Relaxed structures: In0.5Ga0.5As0.0625Sb0.9375/In0.125Al0.875Sb on In0.125Al0.875Sb(001)

Each layer is strained to the substrate's lattice, and an alloy is one quasirandom cell.

A superlattice of the two layers (Al20As2Ga12In16Sb46), relaxed in r2SCAN:
96
Lattice="8.7823 0 0 0 8.7823 0 0 0 37.7126" pbc="T T T"
Ga 0.046 4.394 0.715
Ga 4.355 4.398 0.746
Ga 4.26 0.014 0.816
In 0.123 -0.001 0.853
Sb 6.597 4.389 2.16
Sb 2.198 4.339 2.278
Sb 6.469 8.778 2.278
As 2.314 0.077 2.379
Ga 2.25 2.142 3.804
In 6.558 2.231 3.922
In 6.544 6.543 3.929
In 2.245 6.659 3.879
Sb 0.139 2.175 5.403
Sb 4.27 2.277 5.529
Sb 0.014 6.606 5.544
Sb 4.378 6.487 5.674
In 0.043 0.046 7.202
In 4.357 0.034 7.207
In 0.048 4.346 7.168
Ga 4.332 4.338 7.196
Sb 6.489 4.287 8.743
Sb 6.593 0.107 8.856
Sb 2.285 4.386 8.859
Sb 2.197 8.779 8.966
Ga 2.221 2.224 10.397
Ga 6.55 2.221 10.404
Ga 2.228 6.551 10.407
In 6.554 6.566 10.41
Sb 4.371 2.184 11.948
Sb 0.006 2.282 11.851
Sb 0.111 6.503 11.966
Sb 4.276 6.616 12.062
In 0.119 0.046 13.548
Ga 0.042 4.35 13.475
Ga 4.362 4.361 13.453
Ga 4.266 0.053 13.565
Sb 6.578 4.381 14.9
Sb 6.492 0.005 15.007
Sb 2.221 4.278 15.004
As 2.291 0.129 15.098
In 2.241 6.66 16.522
Ga 2.248 2.135 16.592
In 6.558 2.227 16.67
In 6.545 6.55 16.651
Sb 0.122 2.259 18.186
Sb 0.047 6.514 18.229
Sb 4.289 2.19 18.31
Sb 4.342 6.583 18.357
In 0.036 0.006 19.837
Al 4.352 0 19.847
Al 0.065 4.384 19.798
Al 4.335 4.381 19.849
Sb 6.603 4.452 21.276
Sb 2.187 4.386 21.441
Sb 6.504 8.711 21.388
Sb 2.276 0 21.51
Al 6.58 6.557 22.937
Al 2.204 2.208 22.998
In 6.58 2.219 22.971
Al 2.204 6.57 22.991
Sb 4.405 6.57 24.512
Sb 8.77 6.582 24.499
Sb 0.077 2.194 24.588
Sb 4.315 2.204 24.602
Al 0.009 4.407 26.072
Al 4.384 4.407 26.073
Al 0.006 8.761 26.071
Al 4.385 8.76 26.071
Sb 2.206 4.402 27.6
Sb 6.578 4.391 27.584
Sb 2.195 8.77 27.615
Sb 6.587 8.781 27.6
Al 2.208 2.206 29.132
Al 6.573 2.205 29.127
Al 2.207 6.576 29.129
Al 6.571 6.576 29.123
Sb 8.777 2.278 30.631
Sb 0.003 6.503 30.606
Sb 4.395 2.192 30.693
Sb 4.383 6.591 30.669
Al 0.004 4.406 32.235
Al 4.387 4.407 32.207
In 0.014 8.768 32.235
Al 4.377 8.768 32.224
Sb 6.57 4.487 33.744
Sb 2.213 4.399 33.76
Sb 6.497 8.685 33.812
Sb 2.284 8.781 33.867
Al 2.225 2.23 35.329
Al 2.221 6.559 35.346
In 6.552 2.206 35.372
Al 6.549 6.575 35.418
Sb 0.101 2.257 36.9
Sb 0.032 6.531 36.864
Sb 4.283 2.198 36.999
Sb 4.343 6.597 36.966
